Relaxed structures: P63/mmc VP(10-10) on R-3m Bi2Te3(0001)

5 cells of VP(10-10) on 6 of Bi2Te3(0001), with [2-423] along [1-210]; the film is strained by +3.7% and −0.4% in the plane and −1.5% along its normal. The learned potential PET-MAD placed the film on the substrate, for up to three pairs of terminations. DFT then relaxed up to 6 Å on each side of the interface, with the rest of the substrate held and the rest of the film rigid, and the same atoms of each slab alone.

The interface (36 Bi, 50 P, 54 Te and 50 V atoms), relaxed in r2SCAN+rVV10:
190
Lattice="-8.7864 0 0 2.1966 -11.4138 0 0 0 56" pbc="T T F"
Te -6.583 -11.409 6.504
Te -2.189 -11.409 6.504
Te -4.386 -7.604 6.504
Te 0.007 -7.604 6.504
Te -6.583 -3.8 6.504
Te -2.189 -3.8 6.504
Bi -4.386 -10.141 8.211
Bi 0.007 -10.141 8.211
Bi -6.583 -6.336 8.211
Bi -2.19 -6.336 8.211
Bi -4.386 -2.531 8.211
Bi 0.007 -2.531 8.211
Te -6.586 -8.873 10.275
Te -2.193 -8.873 10.275
Te -4.39 -5.069 10.275
Te 0.003 -5.069 10.275
Te -6.586 -1.264 10.275
Te -2.193 -1.264 10.275
Bi -4.393 -7.609 12.311
Bi 0 -7.609 12.311
Bi -6.59 -3.805 12.311
Bi -2.197 -3.805 12.311
Bi -4.393 0 12.311
Bi 0 0 12.311
Te -4.393 -10.146 14.03
Te 0 -10.146 14.03
Te -6.59 -6.341 14.03
Te -2.197 -6.341 14.03
Te -4.393 -2.536 14.03
Te 0 -2.536 14.03
Te -6.59 -8.877 17.043
Te -2.197 -8.877 17.043
Te -4.393 -5.073 17.043
Te 0 -5.073 17.043
Te -6.59 -1.268 17.043
Te -2.197 -1.268 17.043
Bi -4.393 -7.609 18.762
Bi 0 -7.609 18.762
Bi -6.59 -3.805 18.762
Bi -2.197 -3.805 18.762
Bi -4.393 0 18.762
Bi 0 0 18.762
Te -4.393 -10.146 20.8
Te 0 -10.146 20.8
Te -6.59 -6.341 20.8
Te -2.197 -6.341 20.8
Te -4.393 -2.536 20.8
Te 0 -2.536 20.8
Bi -6.59 -8.877 22.839
Bi -2.197 -8.877 22.839
Bi -4.393 -5.073 22.839
Bi 0 -5.073 22.839
Bi -6.59 -1.268 22.839
Bi -2.197 -1.268 22.839
Te -4.393 -7.609 24.558
Te 0 -7.609 24.558
Te -6.59 -3.805 24.558
Te -2.197 -3.805 24.558
Te -4.393 0 24.558
Te 0 0 24.558
Te -4.393 -10.146 27.57
Te 0 -10.146 27.57
Te -6.59 -6.341 27.57
Te -2.197 -6.341 27.57
Te -4.393 -2.536 27.57
Te 0 -2.536 27.57
Bi -6.59 -8.877 29.289
Bi -2.197 -8.877 29.289
Bi -4.393 -5.073 29.289
Bi 0 -5.073 29.289
Bi -6.59 -1.268 29.289
Bi -2.197 -1.268 29.289
Te -4.408 -7.656 31.315
Te 0.08 -7.596 31.298
Te -6.57 -3.813 31.264
Te -2.205 -3.751 31.318
Te -2.281 -11.412 31.449
Te -8.73 -0.009 31.368
Bi -2.152 -6.419 33.041
Bi -0.111 -10.105 33.156
Bi -0.003 -2.582 33.159
Bi -4.606 -10.212 33.605
Bi -5.003 -3.426 34.026
Bi -6.01 -6.317 34.33
Te -2.371 -1.415 34.656
Te 0.115 -5.364 34.834
Te -2.122 -8.758 34.935
Te -6.817 -1.221 35.465
Te 1.818 -9.475 35.591
Te -2.987 -4.877 35.821
P -6.033 -6.182 37.009
P -1.608 -10.78 37.122
P -1.633 -1.582 37.085
P -3.858 -8.5 37.215
P 0.566 -3.924 37.175
V -8.198 -1.7 37.928
V -3.751 -10.764 38.013
V 0.574 -10.748 37.977
V -1.671 -8.524 38.025
V -6.011 -8.445 38.006
V -3.867 -6.24 38.005
V 0.578 -6.142 38.043
V -6.072 -3.948 38.04
V -1.64 -3.852 38.025
V -3.785 -1.538 38.112
P -1.635 -6.204 38.749
P -5.985 -10.78 38.772
P 0.551 -8.453 38.77
P -3.858 -3.871 38.814
P -6.008 -1.637 38.777
P -0.517 -2.746 39.743
P -2.718 -9.611 39.756
P -4.936 -7.34 39.776
P -7.123 -5.051 39.755
P -2.701 -0.457 39.774
V -4.932 -9.623 40.609
V -0.513 -9.595 40.609
V -7.134 -7.343 40.595
V -2.725 -7.313 40.599
V -4.918 -5.045 40.609
V -0.546 -5.049 40.59
V -7.113 -2.753 40.595
V -2.719 -2.769 40.604
V -4.919 -0.496 40.609
V -0.503 -0.474 40.595
P 1.673 -9.612 41.494
P -0.534 -7.322 41.495
P -2.728 -5.047 41.492
P -4.918 -2.767 41.499
P -7.11 -0.488 41.492
P -1.625 -10.754 42.394
P -3.821 -8.472 42.394
P -6.018 -6.189 42.394
P 0.572 -3.906 42.394
P -1.625 -1.623 42.394
V -3.821 -10.753 43.279
V 0.572 -10.754 43.279
V -6.018 -8.47 43.279
V -1.625 -8.471 43.279
V -3.821 -6.188 43.279
V 0.572 -6.187 43.279
V -6.018 -3.905 43.279
V -1.624 -3.904 43.279
V -8.215 -1.623 43.279
V -3.821 -1.622 43.279
P -6.019 -10.754 44.163
P 0.571 -8.472 44.163
P -1.625 -6.189 44.163
P -3.822 -3.906 44.163
P -6.019 -1.623 44.163
P -2.723 -9.612 45.06
P -4.92 -7.33 45.06
P -7.116 -5.047 45.06
P -0.526 -2.764 45.06
P -2.723 -0.481 45.06
V -4.901 -9.591 45.937
V -0.546 -9.633 45.935
V -2.742 -7.35 45.935
V -7.098 -7.308 45.937
V -4.939 -5.067 45.935
V -0.508 -5.025 45.937
V -7.135 -2.785 45.935
V -2.705 -2.742 45.937
V -4.901 -0.46 45.937
V -0.546 -0.502 45.935
P 1.671 -9.614 46.737
P -0.526 -7.331 46.737
P -2.723 -5.048 46.737
P -4.919 -2.765 46.737
P -7.116 -0.483 46.737
P -1.624 -10.753 47.858
P -3.821 -8.471 47.858
P -6.017 -6.188 47.858
P 0.573 -3.905 47.858
P -1.624 -1.622 47.858
V -3.905 -10.844 48.484
V 0.658 -10.664 48.485
V -6.102 -8.561 48.484
V -1.538 -8.381 48.485
V 0.488 -6.279 48.484
V -3.735 -6.098 48.485
V -1.709 -3.996 48.484
V -5.931 -3.816 48.485
V -3.905 -1.713 48.484
V -8.128 -1.533 48.485
P -6.018 -10.752 49.528
P 0.572 -8.469 49.528
P -1.625 -6.186 49.528
P -3.821 -3.904 49.528
P -6.018 -1.621 49.528

The strained slab of P63/mmc VP(10-10) alone (50 P and 50 V atoms), relaxed in r2SCAN+rVV10:
100
Lattice="-8.7864 0 0 2.1966 -11.4138 0 0 0 25.6" pbc="T T F"
P -1.612 -10.776 6.587
P -3.809 -8.493 6.587
P -6.005 -6.211 6.587
P 0.585 -3.928 6.587
P -1.612 -1.645 6.587
V 0.531 -10.844 7.562
V -3.754 -10.708 7.562
V -1.666 -8.562 7.563
V -5.951 -8.425 7.562
V -3.863 -6.279 7.562
V 0.639 -6.142 7.562
V -6.059 -3.996 7.563
V -1.558 -3.86 7.562
V -8.256 -1.713 7.563
V -3.755 -1.577 7.563
P -6.005 -10.776 8.256
P 0.585 -8.493 8.256
P -1.612 -6.211 8.256
P -3.809 -3.928 8.256
P -6.005 -1.645 8.256
P -2.71 -9.635 9.289
P -4.907 -7.352 9.289
P -7.104 -5.069 9.289
P -0.514 -2.786 9.289
P -2.71 -0.504 9.289
V -4.921 -9.655 10.138
V -0.5 -9.615 10.138
V -7.118 -7.372 10.138
V -2.696 -7.332 10.138
V -0.528 -5.089 10.138
V -4.893 -5.049 10.138
V -7.089 -2.767 10.138
V -2.724 -2.806 10.138
V -4.921 -0.523 10.138
V -0.5 -0.484 10.138
P 1.683 -9.635 11.014
P -0.514 -7.352 11.014
P -2.71 -5.069 11.014
P -4.907 -2.786 11.014
P -7.103 -0.503 11.014
P -1.612 -10.777 11.917
P -3.809 -8.494 11.917
P -6.005 -6.211 11.917
P 0.584 -3.928 11.917
P -1.612 -1.645 11.917
V -3.809 -10.775 12.802
V 0.584 -10.776 12.802
V -6.005 -8.492 12.802
V -1.613 -8.493 12.802
V -3.809 -6.21 12.802
V 0.585 -6.209 12.802
V -6.006 -3.928 12.802
V -1.612 -3.927 12.802
V -8.202 -1.645 12.802
V -3.809 -1.644 12.802
P -6.006 -10.777 13.686
P 0.584 -8.494 13.686
P -1.613 -6.211 13.686
P -3.81 -3.928 13.686
P -6.006 -1.646 13.686
P -2.711 -9.635 14.583
P -4.907 -7.352 14.583
P -7.104 -5.069 14.583
P -0.514 -2.786 14.583
P -2.711 -0.504 14.583
V -0.533 -9.655 15.458
V -4.889 -9.613 15.46
V -2.73 -7.373 15.458
V -7.086 -7.33 15.46
V -4.926 -5.09 15.458
V -0.496 -5.047 15.46
V -7.123 -2.807 15.458
V -2.692 -2.765 15.46
V -4.889 -0.482 15.46
V -0.533 -0.524 15.458
P 1.683 -9.636 16.259
P -0.514 -7.353 16.259
P -2.71 -5.07 16.259
P -4.907 -2.788 16.259
P -7.103 -0.505 16.259
P -1.611 -10.776 17.381
P -3.808 -8.493 17.381
P -6.005 -6.21 17.381
P 0.585 -3.927 17.381
P -1.611 -1.645 17.381
V -3.893 -10.866 18.007
V 0.671 -10.686 18.008
V -6.089 -8.584 18.007
V -1.526 -8.403 18.008
V 0.5 -6.301 18.007
V -3.722 -6.121 18.008
V -1.696 -4.018 18.007
V -5.919 -3.838 18.008
V -3.893 -1.735 18.007
V -8.116 -1.555 18.008
P -6.005 -10.774 19.051
P 0.584 -8.491 19.051
P -1.612 -6.208 19.051
P -3.809 -3.926 19.051
P -6.005 -1.643 19.051
